Relaxed structures: Cmcm ZrSi2(010) on P63mc ZnO(10-10)

6 cells of ZrSi2(010) on 5 of ZnO(10-10), with [101] along [0001]; the film is strained by +3.7% and +0.1% in the plane and −1.1% along its normal. The learned potential PET-MAD placed the film on the substrate, for up to three pairs of terminations. DFT then relaxed up to 6 Å on each side of the interface, with the rest of the substrate held and the rest of the film rigid, and the same atoms of each slab alone.

The interface (80 O, 48 Si, 80 Zn and 24 Zr atoms), relaxed in r2SCAN+rVV10:
232
Lattice="0 5.2019 0 -16.1602 0 0 0 0 48" pbc="T T F"
O -14.547 3.217 6.567
O -11.315 3.217 6.567
O -8.083 3.217 6.567
O -4.851 3.217 6.567
O -1.619 3.217 6.567
Zn -14.551 5.027 6.89
Zn -11.319 5.027 6.89
Zn -8.087 5.027 6.89
Zn -4.855 5.027 6.89
Zn -1.623 5.027 6.89
Zn -12.931 2.608 7.369
Zn -9.699 2.608 7.369
Zn -6.467 2.608 7.369
Zn -3.235 2.608 7.369
Zn -0.003 2.608 7.369
O -12.935 0.644 7.495
O -9.703 0.644 7.495
O -6.471 0.644 7.495
O -3.239 0.644 7.495
O -0.007 0.644 7.495
O -12.929 3.235 9.325
O -9.697 3.235 9.325
O -6.465 3.235 9.325
O -3.233 3.235 9.325
O -0.001 3.235 9.325
Zn -12.93 5.194 9.398
Zn -9.698 5.194 9.398
Zn -6.465 5.194 9.398
Zn -3.233 5.194 9.398
Zn -0.002 5.194 9.398
Zn -14.545 2.624 10.242
Zn -11.313 2.624 10.242
Zn -8.081 2.624 10.242
Zn -4.849 2.624 10.242
Zn -1.617 2.624 10.242
O -14.545 0.644 10.274
O -11.313 0.644 10.274
O -8.081 0.644 10.274
O -4.849 0.644 10.274
O -1.617 0.644 10.274
Zn -14.544 0.002 12.128
Zn -11.312 0.002 12.128
Zn -8.08 0.002 12.128
Zn -4.848 0.002 12.128
Zn -1.616 0.002 12.128
O -14.544 3.228 12.128
O -11.312 3.228 12.128
O -8.08 3.228 12.128
O -4.848 3.228 12.128
O -1.616 3.228 12.128
O -12.928 0.627 13.061
O -9.696 0.627 13.061
O -6.464 0.627 13.061
O -3.232 0.627 13.061
O 0 0.627 13.061
Zn -12.928 2.603 13.061
Zn -9.696 2.603 13.061
Zn -6.464 2.603 13.061
Zn -3.232 2.603 13.061
Zn 0 2.603 13.061
Zn -12.928 0.002 14.927
Zn -9.696 0.002 14.927
Zn -6.464 0.002 14.927
Zn -3.232 0.002 14.927
Zn 0 0.002 14.927
O -12.928 3.228 14.927
O -9.696 3.228 14.927
O -6.464 3.228 14.927
O -3.232 3.228 14.927
O 0 3.228 14.927
O -14.544 0.627 15.86
O -11.312 0.627 15.86
O -8.08 0.627 15.86
O -4.848 0.627 15.86
O -1.616 0.627 15.86
Zn -14.544 2.603 15.86
Zn -11.312 2.603 15.86
Zn -8.08 2.603 15.86
Zn -4.848 2.603 15.86
Zn -1.616 2.603 15.86
Zn -14.544 0.002 17.726
Zn -11.312 0.002 17.726
Zn -8.08 0.002 17.726
Zn -4.848 0.002 17.726
Zn -1.616 0.002 17.726
O -14.544 3.228 17.726
O -11.312 3.228 17.726
O -8.08 3.228 17.726
O -4.848 3.228 17.726
O -1.616 3.228 17.726
O -12.928 0.627 18.659
O -9.696 0.627 18.659
O -6.464 0.627 18.659
O -3.232 0.627 18.659
O 0 0.627 18.659
Zn -12.928 2.603 18.659
Zn -9.696 2.603 18.659
Zn -6.464 2.603 18.659
Zn -3.232 2.603 18.659
Zn 0 2.603 18.659
Zn -12.928 0.002 20.525
Zn -9.696 0.002 20.525
Zn -6.464 0.002 20.525
Zn -3.232 0.002 20.525
Zn 0 0.002 20.525
O -12.928 3.228 20.525
O -9.696 3.228 20.525
O -6.464 3.228 20.525
O -3.232 3.228 20.525
O 0 3.228 20.525
O -14.544 0.627 21.458
O -11.312 0.627 21.458
O -8.08 0.627 21.458
O -4.848 0.627 21.458
O -1.616 0.627 21.458
Zn -14.544 2.603 21.458
Zn -11.312 2.603 21.458
Zn -8.08 2.603 21.458
Zn -4.848 2.603 21.458
Zn -1.616 2.603 21.458
O -14.534 3.232 23.297
O -8.118 3.249 23.325
O -4.859 3.233 23.295
O -1.608 3.227 23.291
O -11.267 3.252 23.324
Zn -14.535 5.193 23.294
Zn -4.849 5.195 23.299
Zn -1.618 5.185 23.293
Zn -11.239 0.033 23.388
Zn -8.15 0.03 23.383
Zn -16.149 2.564 24.147
Zn -3.237 2.567 24.13
Zn -12.899 2.604 24.171
Zn -6.489 2.599 24.18
O -12.942 0.631 24.266
O -6.451 0.626 24.264
O -3.221 0.604 24.278
O -0.005 0.598 24.267
Zn -9.691 2.616 24.329
O -9.692 0.629 24.558
O -3.186 3.219 25.948
O -6.389 3.234 26.016
O -0.027 3.191 25.979
O -13.003 3.253 26.002
Zn -0.073 5.132 26.075
Zn -13.134 5.191 26.08
Zn -6.28 5.176 26.076
Zn -3.146 5.155 26.103
O -9.693 3.304 26.163
Zn -9.678 0.086 26.593
Zn -14.572 2.703 27.024
Zn -4.785 2.72 26.993
Zn -1.622 2.693 26.99
Zn -11.377 2.808 27.103
Zn -8.027 2.777 27.146
O -14.78 0.621 27.239
O -4.623 0.63 27.222
O -1.603 0.604 27.225
O -11.927 0.771 27.344
O -7.487 0.767 27.352
Si -1.368 0.339 28.934
Si -15.078 0.408 28.942
Si -4.688 0.353 28.937
Si -7.133 0.507 29.013
Si -12.123 0.558 29.029
Si -9.722 0.527 29.203
Si -4.275 3.161 29.229
Si -14.986 3.191 29.262
Si -12.311 3.195 29.3
Si -9.701 3.172 29.322
Si -1.694 3.155 29.252
Si -7.091 3.311 29.288
Zr -5.706 1.929 31.191
Zr -0.255 1.912 31.189
Zr -13.698 4.58 31.209
Zr -2.986 4.591 31.168
Zr -11.047 1.907 31.349
Zr -8.376 4.564 31.339
Si -13.744 1.971 32.031
Si -8.367 1.962 32.04
Si -2.98 1.974 32.013
Si -11.045 4.521 32.039
Si -5.662 4.547 32.014
Si -0.266 4.541 32.008
Si -12.398 0.652 33.568
Si -7.011 0.652 33.568
Si -1.625 0.652 33.568
Si -15.091 3.253 33.568
Si -9.705 3.253 33.568
Si -4.318 3.253 33.568
Zr -15.094 0.652 34.346
Zr -9.707 0.652 34.346
Zr -4.32 0.652 34.346
Zr -12.4 3.253 34.346
Zr -7.013 3.253 34.346
Zr -1.627 3.253 34.346
Si -13.745 1.952 36.467
Si -11.054 1.951 36.464
Si -8.358 1.952 36.467
Si -5.667 1.951 36.464
Si -2.971 1.952 36.467
Si -0.28 1.951 36.464
Si -13.747 4.552 36.464
Si -11.051 4.553 36.467
Si -8.361 4.552 36.464
Si -5.665 4.553 36.467
Si -2.974 4.552 36.464
Si -0.278 4.553 36.467
Zr -12.403 0.651 38.561
Zr -7.016 0.651 38.561
Zr -1.629 0.651 38.561
Zr -15.096 3.252 38.561
Zr -9.709 3.252 38.561
Zr -4.322 3.252 38.561
Si -15.093 0.65 39.436
Si -9.707 0.65 39.436
Si -4.32 0.65 39.436
Si -12.4 3.251 39.436
Si -7.013 3.251 39.436
Si -1.626 3.251 39.436
Si -11.06 1.951 41.114
Si -5.673 1.951 41.114
Si -0.287 1.951 41.114
Si -13.754 4.552 41.114
Si -8.367 4.552 41.114
Si -2.98 4.552 41.114
Zr -13.752 1.951 41.434
Zr -8.365 1.951 41.434
Zr -2.978 1.951 41.434
Zr -11.059 4.552 41.434
Zr -5.672 4.552 41.434
Zr -0.285 4.552 41.434

The strained slab of Cmcm ZrSi2(010) alone (48 Si and 24 Zr atoms), relaxed in r2SCAN+rVV10:
72
Lattice="0 5.2019 0 -16.1602 0 0 0 0 25.6" pbc="T T F"
Si -15.252 0.746 6.687
Si -12.217 0.745 6.665
Si -9.848 0.744 6.692
Si -6.842 0.743 6.669
Si -4.468 0.744 6.689
Si -1.462 0.744 6.67
Si -15.259 3.132 6.666
Si -12.219 3.131 6.687
Si -9.849 3.133 6.671
Si -6.851 3.133 6.69
Si -4.477 3.134 6.667
Si -1.467 3.132 6.691
Zr -13.737 4.539 8.654
Zr -8.349 4.539 8.669
Zr -2.966 4.54 8.666
Zr -11.04 1.939 8.97
Zr -5.658 1.939 8.966
Zr -0.275 1.938 8.97
Si -13.737 1.938 9.498
Si -8.35 1.939 9.499
Si -2.966 1.938 9.499
Si -11.046 4.54 9.47
Si -5.657 4.54 9.472
Si -0.27 4.539 9.469
Si -12.39 0.638 11.077
Si -7.004 0.638 11.077
Si -1.617 0.638 11.077
Si -15.084 3.239 11.077
Si -9.697 3.239 11.077
Si -4.31 3.239 11.077
Zr -15.086 0.638 11.856
Zr -9.699 0.638 11.856
Zr -4.312 0.638 11.856
Zr -12.392 3.24 11.856
Zr -7.006 3.24 11.856
Zr -1.619 3.24 11.856
Si -13.737 1.938 13.976
Si -11.046 1.937 13.973
Si -8.35 1.938 13.976
Si -5.659 1.937 13.973
Si -2.964 1.938 13.976
Si -0.273 1.937 13.973
Si -13.739 4.538 13.973
Si -11.044 4.539 13.976
Si -8.353 4.538 13.973
Si -5.657 4.539 13.976
Si -2.966 4.538 13.973
Si -0.27 4.539 13.976
Zr -12.395 0.638 16.07
Zr -7.008 0.638 16.07
Zr -1.621 0.638 16.07
Zr -15.088 3.239 16.07
Zr -9.702 3.239 16.07
Zr -4.315 3.239 16.07
Si -15.085 0.636 16.945
Si -9.699 0.636 16.945
Si -4.312 0.636 16.945
Si -12.392 3.237 16.945
Si -7.005 3.237 16.945
Si -1.619 3.237 16.945
Si -11.052 1.938 18.624
Si -5.666 1.938 18.624
Si -0.279 1.938 18.624
Si -13.746 4.538 18.624
Si -8.359 4.538 18.624
Si -2.972 4.538 18.624
Zr -13.744 1.938 18.943
Zr -8.358 1.938 18.943
Zr -2.971 1.938 18.943
Zr -11.051 4.539 18.943
Zr -5.664 4.539 18.943
Zr -0.278 4.539 18.943

The interface (80 O, 48 Si, 80 Zn and 24 Zr atoms), relaxed in r2SCAN+rVV10:
232
Lattice="0 5.2019 0 -16.1602 0 0 0 0 48" pbc="T T F"
O -14.547 3.217 6.567
O -11.315 3.217 6.567
O -8.083 3.217 6.567
O -4.851 3.217 6.567
O -1.619 3.217 6.567
Zn -14.551 5.027 6.891
Zn -11.319 5.027 6.891
Zn -8.087 5.027 6.891
Zn -4.855 5.027 6.891
Zn -1.623 5.027 6.891
Zn -12.931 2.608 7.369
Zn -9.699 2.608 7.369
Zn -6.467 2.608 7.369
Zn -3.235 2.608 7.369
Zn -0.003 2.608 7.369
O -12.935 0.644 7.496
O -9.703 0.644 7.496
O -6.471 0.644 7.496
O -3.239 0.644 7.496
O -0.007 0.644 7.496
O -12.929 3.235 9.325
O -9.697 3.235 9.325
O -6.465 3.235 9.325
O -3.233 3.235 9.325
O -0.001 3.235 9.325
Zn -12.93 5.194 9.398
Zn -9.698 5.194 9.398
Zn -6.465 5.194 9.398
Zn -3.233 5.194 9.398
Zn -0.002 5.194 9.398
Zn -14.545 2.624 10.243
Zn -11.313 2.624 10.243
Zn -8.081 2.624 10.243
Zn -4.849 2.624 10.243
Zn -1.617 2.624 10.243
O -14.545 0.644 10.274
O -11.313 0.644 10.274
O -8.081 0.644 10.274
O -4.849 0.644 10.274
O -1.617 0.644 10.274
Zn -14.544 0.002 12.128
Zn -11.312 0.002 12.128
Zn -8.08 0.002 12.128
Zn -4.848 0.002 12.128
Zn -1.616 0.002 12.128
O -14.544 3.228 12.128
O -11.312 3.228 12.128
O -8.08 3.228 12.128
O -4.848 3.228 12.128
O -1.616 3.228 12.128
O -12.928 0.627 13.062
O -9.696 0.627 13.062
O -6.464 0.627 13.062
O -3.232 0.627 13.062
O 0 0.627 13.062
Zn -12.928 2.603 13.062
Zn -9.696 2.603 13.062
Zn -6.464 2.603 13.062
Zn -3.232 2.603 13.062
Zn 0 2.603 13.062
Zn -12.928 0.002 14.928
Zn -9.696 0.002 14.928
Zn -6.464 0.002 14.928
Zn -3.232 0.002 14.928
Zn 0 0.002 14.928
O -12.928 3.228 14.928
O -9.696 3.228 14.928
O -6.464 3.228 14.928
O -3.232 3.228 14.928
O 0 3.228 14.928
O -14.544 0.627 15.861
O -11.312 0.627 15.861
O -8.08 0.627 15.861
O -4.848 0.627 15.861
O -1.616 0.627 15.861
Zn -14.544 2.603 15.861
Zn -11.312 2.603 15.861
Zn -8.08 2.603 15.861
Zn -4.848 2.603 15.861
Zn -1.616 2.603 15.861
Zn -14.544 0.002 17.727
Zn -11.312 0.002 17.727
Zn -8.08 0.002 17.727
Zn -4.848 0.002 17.727
Zn -1.616 0.002 17.727
O -14.544 3.228 17.727
O -11.312 3.228 17.727
O -8.08 3.228 17.727
O -4.848 3.228 17.727
O -1.616 3.228 17.727
O -12.928 0.627 18.66
O -9.696 0.627 18.66
O -6.464 0.627 18.66
O -3.232 0.627 18.66
O 0 0.627 18.66
Zn -12.928 2.603 18.66
Zn -9.696 2.603 18.66
Zn -6.464 2.603 18.66
Zn -3.232 2.603 18.66
Zn 0 2.603 18.66
Zn -12.928 0.002 20.526
Zn -9.696 0.002 20.526
Zn -6.464 0.002 20.526
Zn -3.232 0.002 20.526
Zn 0 0.002 20.526
O -12.928 3.228 20.526
O -9.696 3.228 20.526
O -6.464 3.228 20.526
O -3.232 3.228 20.526
O 0 3.228 20.526
O -14.544 0.627 21.459
O -11.312 0.627 21.459
O -8.08 0.627 21.459
O -4.848 0.627 21.459
O -1.616 0.627 21.459
Zn -14.544 2.603 21.459
Zn -11.312 2.603 21.459
Zn -8.08 2.603 21.459
Zn -4.848 2.603 21.459
Zn -1.616 2.603 21.459
Zn -14.567 0.016 23.325
Zn -8.096 0.014 23.331
Zn -1.598 0.02 23.335
O -14.544 3.25 23.297
O -11.308 3.229 23.305
O -8.084 3.237 23.328
O -4.842 3.209 23.322
O -1.628 3.246 23.316
Zn -11.289 5.196 23.312
Zn -4.849 5.182 23.315
O -12.917 0.587 24.239
Zn -12.935 2.554 24.168
Zn -9.706 2.625 24.241
Zn -6.462 2.59 24.231
Zn -3.225 2.559 24.236
Zn 0.001 2.663 24.219
O -9.706 0.647 24.318
O -6.465 0.611 24.277
O -3.238 0.582 24.28
O -16.154 0.692 24.307
O -12.93 3.123 26.016
O -16.101 3.419 26.041
O -3.228 3.107 26.111
O -6.425 3.188 26.102
O -9.801 3.301 26.097
Zn -12.912 5.072 26.051
Zn -3.203 5.08 26.109
Zn -6.498 5.18 26.12
Zn -9.739 0.104 26.201
Zn -16.116 0.215 26.217
Zn -8.134 2.926 27.001
O -14.377 0.696 27.132
O -1.688 0.749 27.094
O -8.07 0.844 27.074
Zn -4.824 2.319 27.09
Zn -11.379 2.495 27.093
Zn -14.552 2.771 27.081
Zn -1.507 2.866 27.066
O -4.841 0.245 27.157
O -11.418 0.376 27.263
Zr -13.193 1.195 28.96
Zr -7.823 1.3 29.148
Zr -2.34 1.29 29.1
Zr -5.145 4.29 29.071
Zr -10.596 4.148 29.159
Zr -15.961 3.981 29.258
Si -13.264 3.81 29.593
Si -5.099 1.646 29.738
Si -7.848 3.931 29.684
Si -2.482 3.916 29.728
Si -10.487 1.525 29.805
Si -15.9 1.408 29.853
Si -14.504 0.066 31.271
Si -9.159 0.094 31.329
Si -3.805 0.153 31.293
Si -11.874 2.752 31.302
Si -6.475 2.767 31.331
Si -1.128 2.706 31.353
Zr -11.862 0.133 32.125
Zr -6.472 0.143 32.142
Zr -1.101 0.104 32.13
Zr -14.541 2.691 32.127
Zr -9.163 2.715 32.138
Zr -3.793 2.746 32.146
Si -15.902 1.423 34.248
Si -13.211 1.422 34.245
Si -10.515 1.423 34.248
Si -7.824 1.422 34.245
Si -5.128 1.423 34.248
Si -2.437 1.422 34.245
Si -15.904 4.023 34.245
Si -13.208 4.024 34.248
Si -10.517 4.023 34.245
Si -7.822 4.024 34.248
Si -5.131 4.023 34.245
Si -2.435 4.024 34.248
Zr -14.559 0.121 36.366
Zr -9.172 0.121 36.366
Zr -3.785 0.121 36.366
Zr -11.865 2.722 36.366
Zr -6.479 2.722 36.366
Zr -1.092 2.722 36.366
Si -11.863 0.12 37.142
Si -6.476 0.12 37.142
Si -1.09 0.12 37.142
Si -14.556 2.721 37.142
Si -9.17 2.721 37.142
Si -3.783 2.721 37.142
Si -13.211 1.423 38.685
Si -7.824 1.423 38.685
Si -2.437 1.423 38.685
Si -15.904 4.024 38.685
Si -10.517 4.024 38.685
Si -5.131 4.024 38.685
Zr -15.906 1.421 39.409
Zr -10.52 1.421 39.409
Zr -5.133 1.421 39.409
Zr -13.213 4.022 39.409
Zr -7.826 4.022 39.409
Zr -2.44 4.022 39.409
Si -14.562 0.124 41.556
Si -11.859 0.116 41.556
Si -9.176 0.124 41.556
Si -6.473 0.116 41.556
Si -3.789 0.124 41.556
Si -1.086 0.116 41.556
Si -14.553 2.716 41.556
Si -11.869 2.724 41.556
Si -9.166 2.716 41.556
Si -6.482 2.724 41.556
Si -3.779 2.716 41.556
Si -1.095 2.724 41.556

The strained slab of Cmcm ZrSi2(010) alone (48 Si and 24 Zr atoms), relaxed in r2SCAN+rVV10:
72
Lattice="0 5.2019 0 -16.1602 0 0 0 0 25.6" pbc="T T F"
Si -13.209 3.989 6.042
Si -2.43 3.985 6.044
Si -7.82 3.987 6.094
Zr -13.208 1.388 6.604
Zr -7.82 1.386 6.611
Zr -2.431 1.385 6.604
Zr -15.9 3.988 6.564
Zr -10.519 3.987 6.57
Zr -5.121 3.988 6.57
Si -15.9 1.387 7.258
Si -10.515 1.385 7.258
Si -5.125 1.388 7.258
Si -11.948 2.784 8.595
Si -6.562 2.786 8.594
Si -1.176 2.786 8.591
Si -14.464 5.189 8.592
Si -9.079 5.19 8.595
Si -3.692 5.192 8.596
Zr -11.811 0.135 9.533
Zr -6.424 0.136 9.531
Zr -1.036 0.136 9.532
Zr -14.604 2.637 9.532
Zr -9.216 2.638 9.531
Zr -3.829 2.638 9.533
Si -15.899 1.387 11.639
Si -13.208 1.386 11.635
Si -10.512 1.387 11.639
Si -7.821 1.386 11.635
Si -5.125 1.387 11.639
Si -2.434 1.386 11.635
Si -15.901 3.987 11.635
Si -13.205 3.988 11.639
Si -10.514 3.987 11.635
Si -7.818 3.988 11.639
Si -5.128 3.987 11.635
Si -2.432 3.988 11.639
Zr -14.556 0.085 13.756
Zr -9.169 0.085 13.756
Zr -3.782 0.085 13.756
Zr -11.862 2.686 13.756
Zr -6.476 2.686 13.756
Zr -1.089 2.686 13.756
Si -11.86 0.084 14.533
Si -6.473 0.084 14.533
Si -1.086 0.084 14.533
Si -14.553 2.685 14.533
Si -9.166 2.685 14.533
Si -3.78 2.685 14.533
Si -13.208 1.387 16.075
Si -7.821 1.387 16.075
Si -2.434 1.387 16.075
Si -15.901 3.988 16.075
Si -10.514 3.988 16.075
Si -5.128 3.988 16.075
Zr -15.903 1.385 16.8
Zr -10.517 1.385 16.8
Zr -5.13 1.385 16.8
Zr -13.21 3.986 16.8
Zr -7.823 3.986 16.8
Zr -2.436 3.986 16.8
Si -14.559 0.088 18.947
Si -11.856 0.08 18.947
Si -9.172 0.088 18.947
Si -6.469 0.08 18.947
Si -3.786 0.088 18.947
Si -1.083 0.08 18.947
Si -14.55 2.681 18.947
Si -11.866 2.689 18.947
Si -9.163 2.681 18.947
Si -6.479 2.689 18.947
Si -3.776 2.681 18.947
Si -1.092 2.689 18.947

The interface (80 O, 48 Si, 80 Zn and 24 Zr atoms), relaxed in r2SCAN+rVV10:
232
Lattice="0 5.2019 0 -16.1602 0 0 0 0 50.4" pbc="T T F"
O -14.547 3.217 7.628
O -11.315 3.217 7.628
O -8.083 3.217 7.628
O -4.851 3.217 7.628
O -1.619 3.217 7.628
Zn -14.551 5.027 7.952
Zn -11.319 5.027 7.952
Zn -8.087 5.027 7.952
Zn -4.855 5.027 7.952
Zn -1.623 5.027 7.952
Zn -12.931 2.608 8.43
Zn -9.699 2.608 8.43
Zn -6.467 2.608 8.43
Zn -3.235 2.608 8.43
Zn -0.003 2.608 8.43
O -12.935 0.644 8.557
O -9.703 0.644 8.557
O -6.471 0.644 8.557
O -3.239 0.644 8.557
O -0.007 0.644 8.557
O -12.929 3.235 10.387
O -9.697 3.235 10.387
O -6.465 3.235 10.387
O -3.233 3.235 10.387
O -0.001 3.235 10.387
Zn -12.93 5.194 10.459
Zn -9.698 5.194 10.459
Zn -6.465 5.194 10.459
Zn -3.233 5.194 10.459
Zn -0.002 5.194 10.459
O -14.545 0.644 11.336
O -11.313 0.644 11.336
O -8.081 0.644 11.336
O -4.849 0.644 11.336
O -1.617 0.644 11.336
Zn -14.545 2.624 11.304
Zn -11.313 2.624 11.304
Zn -8.081 2.624 11.304
Zn -4.849 2.624 11.304
Zn -1.617 2.624 11.304
Zn -14.544 0.002 13.19
Zn -11.312 0.002 13.19
Zn -8.08 0.002 13.19
Zn -4.848 0.002 13.19
Zn -1.616 0.002 13.19
O -14.544 3.228 13.19
O -11.312 3.228 13.19
O -8.08 3.228 13.19
O -4.848 3.228 13.19
O -1.616 3.228 13.19
O -12.928 0.627 14.123
O -9.696 0.627 14.123
O -6.464 0.627 14.123
O -3.232 0.627 14.123
O 0 0.627 14.123
Zn -12.928 2.603 14.123
Zn -9.696 2.603 14.123
Zn -6.464 2.603 14.123
Zn -3.232 2.603 14.123
Zn 0 2.603 14.123
Zn -12.928 0.002 15.989
Zn -9.696 0.002 15.989
Zn -6.464 0.002 15.989
Zn -3.232 0.002 15.989
Zn 0 0.002 15.989
O -12.928 3.228 15.989
O -9.696 3.228 15.989
O -6.464 3.228 15.989
O -3.232 3.228 15.989
O 0 3.228 15.989
O -14.544 0.627 16.922
O -11.312 0.627 16.922
O -8.08 0.627 16.922
O -4.848 0.627 16.922
O -1.616 0.627 16.922
Zn -14.544 2.603 16.922
Zn -11.312 2.603 16.922
Zn -8.08 2.603 16.922
Zn -4.848 2.603 16.922
Zn -1.616 2.603 16.922
Zn -14.544 0.002 18.788
Zn -11.312 0.002 18.788
Zn -8.08 0.002 18.788
Zn -4.848 0.002 18.788
Zn -1.616 0.002 18.788
O -14.544 3.228 18.788
O -11.312 3.228 18.788
O -8.08 3.228 18.788
O -4.848 3.228 18.788
O -1.616 3.228 18.788
O -12.928 0.627 19.721
O -9.696 0.627 19.721
O -6.464 0.627 19.721
O -3.232 0.627 19.721
O 0 0.627 19.721
Zn -12.928 2.603 19.721
Zn -9.696 2.603 19.721
Zn -6.464 2.603 19.721
Zn -3.232 2.603 19.721
Zn 0 2.603 19.721
Zn -12.928 0.002 21.587
Zn -9.696 0.002 21.587
Zn -6.464 0.002 21.587
Zn -3.232 0.002 21.587
Zn 0 0.002 21.587
O -12.928 3.228 21.587
O -9.696 3.228 21.587
O -6.464 3.228 21.587
O -3.232 3.228 21.587
O 0 3.228 21.587
O -14.544 0.627 22.52
O -11.312 0.627 22.52
O -8.08 0.627 22.52
O -4.848 0.627 22.52
O -1.616 0.627 22.52
Zn -14.544 2.603 22.52
Zn -11.312 2.603 22.52
Zn -8.08 2.603 22.52
Zn -4.848 2.603 22.52
Zn -1.616 2.603 22.52
Zn -14.533 0.018 24.404
Zn -11.32 0.018 24.404
O -14.552 3.245 24.372
O -11.303 3.246 24.372
O -8.087 3.225 24.375
O -4.846 3.211 24.398
O -1.607 3.224 24.376
Zn -8.086 5.191 24.36
Zn -4.847 5.185 24.371
Zn -1.608 5.191 24.36
O -9.683 0.632 25.326
O -6.47 0.612 25.288
O -3.224 0.611 25.288
O -0.011 0.631 25.326
Zn -16.156 2.606 25.309
Zn -12.927 2.62 25.269
Zn -9.698 2.606 25.308
Zn -6.48 2.582 25.3
Zn -3.213 2.582 25.302
O -12.927 0.647 25.394
O -12.926 3.313 27.087
Zn -6.51 5.168 27.128
Zn -3.182 5.165 27.127
Zn -9.52 0.011 27.168
Zn -0.172 0.01 27.167
O -6.535 3.209 27.163
O -3.157 3.206 27.165
O -9.682 3.255 27.157
O -0.01 3.253 27.159
Zn -12.925 0.074 27.281
O -4.845 0.648 27.955
Zn -4.848 2.731 28.04
O -14.7 0.705 28.137
O -11.153 0.705 28.138
O -1.734 0.648 28.217
O -7.957 0.652 28.215
Zn -8.147 2.637 28.236
Zn -1.545 2.635 28.238
Zn -14.517 2.828 28.171
Zn -11.333 2.827 28.17
Si -4.843 0.636 29.697
Si -15.356 0.617 29.797
Si -10.49 0.629 29.798
Si -12.924 3.288 30.149
Zr -7.655 0.643 30.505
Zr -2.033 0.628 30.502
Si -7.548 3.25 30.598
Si -2.139 3.237 30.609
Zr -15.564 3.242 30.789
Zr -10.283 3.247 30.786
Zr -4.843 3.272 30.822
Zr -12.923 0.671 30.914
Si -8.86 1.935 32.819
Si -6.225 1.946 32.828
Si -3.464 1.948 32.834
Si -0.827 1.935 32.82
Si -8.871 4.598 32.827
Si -6.225 4.599 32.845
Si -3.457 4.599 32.84
Si -0.811 4.6 32.83
Si -14.273 1.975 32.895
Si -11.572 1.974 32.889
Si -14.273 4.558 32.89
Si -11.572 4.558 32.895
Zr -15.616 0.663 34.994
Zr -10.229 0.663 34.994
Zr -4.843 0.663 34.994
Zr -12.923 3.264 34.994
Zr -7.536 3.264 34.994
Zr -2.149 3.264 34.994
Si -12.92 0.662 35.771
Si -7.534 0.662 35.771
Si -2.147 0.662 35.771
Si -15.614 3.263 35.771
Si -10.227 3.263 35.771
Si -4.84 3.263 35.771
Si -14.265 1.966 37.297
Si -8.879 1.966 37.297
Si -3.492 1.966 37.297
Si -11.572 4.566 37.297
Si -6.185 4.566 37.297
Si -0.799 4.566 37.297
Zr -11.574 1.966 38.076
Zr -6.187 1.966 38.076
Zr -0.801 1.966 38.076
Zr -14.268 4.567 38.076
Zr -8.881 4.567 38.076
Zr -3.494 4.567 38.076
Si -15.609 0.666 40.218
Si -12.922 0.669 40.221
Si -10.223 0.666 40.218
Si -7.536 0.669 40.221
Si -4.836 0.666 40.218
Si -2.149 0.669 40.221
Si -15.616 3.27 40.221
Si -12.916 3.267 40.218
Si -10.229 3.27 40.221
Si -7.529 3.267 40.218
Si -4.842 3.27 40.221
Si -2.143 3.267 40.218
Zr -14.27 1.966 42.324
Zr -8.883 1.966 42.324
Zr -3.496 1.966 42.324
Zr -11.576 4.567 42.324
Zr -6.189 4.567 42.324
Zr -0.803 4.567 42.324
Si -11.577 1.966 42.835
Si -6.19 1.966 42.835
Si -0.803 1.966 42.835
Si -14.27 4.567 42.835
Si -8.883 4.567 42.835
Si -3.497 4.567 42.835

The strained slab of Cmcm ZrSi2(010) alone (48 Si and 24 Zr atoms), relaxed in r2SCAN+rVV10:
72
Lattice="0 5.2019 0 -16.1602 0 0 0 0 25.92" pbc="T T F"
Si -15.612 0.69 6.704
Si -10.226 0.69 6.704
Si -4.839 0.69 6.704
Si -12.919 3.291 6.7
Si -7.533 3.291 6.701
Si -2.146 3.291 6.702
Zr -12.919 0.69 7.185
Zr -7.532 0.69 7.185
Zr -2.145 0.69 7.186
Zr -15.612 3.291 7.185
Zr -10.226 3.291 7.186
Zr -4.839 3.291 7.185
Si -14.267 1.99 9.297
Si -11.571 1.99 9.293
Si -8.88 1.99 9.297
Si -6.185 1.99 9.292
Si -3.493 1.99 9.297
Si -0.798 1.99 9.293
Si -14.265 4.591 9.292
Si -11.573 4.591 9.297
Si -8.879 4.591 9.293
Si -6.186 4.591 9.297
Si -3.492 4.591 9.292
Si -0.799 4.591 9.298
Zr -15.612 0.689 11.421
Zr -10.226 0.689 11.421
Zr -4.839 0.689 11.421
Zr -12.919 3.29 11.421
Zr -7.532 3.29 11.421
Zr -2.146 3.29 11.421
Si -12.917 0.688 12.197
Si -7.53 0.688 12.197
Si -2.143 0.688 12.197
Si -15.61 3.289 12.197
Si -10.223 3.289 12.197
Si -4.837 3.289 12.197
Si -14.262 1.991 13.724
Si -8.875 1.991 13.724
Si -3.489 1.991 13.724
Si -11.569 4.592 13.724
Si -6.182 4.592 13.724
Si -0.795 4.592 13.724
Zr -11.571 1.991 14.503
Zr -6.184 1.991 14.503
Zr -0.797 1.991 14.503
Zr -14.264 4.592 14.503
Zr -8.877 4.592 14.503
Zr -3.49 4.592 14.503
Si -15.606 0.692 16.645
Si -12.919 0.694 16.647
Si -10.219 0.692 16.645
Si -7.532 0.694 16.647
Si -4.832 0.692 16.645
Si -2.145 0.694 16.647
Si -15.612 3.295 16.647
Si -12.912 3.293 16.645
Si -10.225 3.295 16.647
Si -7.526 3.293 16.645
Si -4.839 3.295 16.647
Si -2.139 3.293 16.645
Zr -14.266 1.992 18.751
Zr -8.879 1.992 18.751
Zr -3.492 1.992 18.751
Zr -11.572 4.593 18.751
Zr -6.186 4.593 18.751
Zr -0.799 4.593 18.751
Si -11.573 1.992 19.262
Si -6.186 1.992 19.262
Si -0.799 1.992 19.262
Si -14.266 4.593 19.262
Si -8.88 4.593 19.262
Si -3.493 4.593 19.262
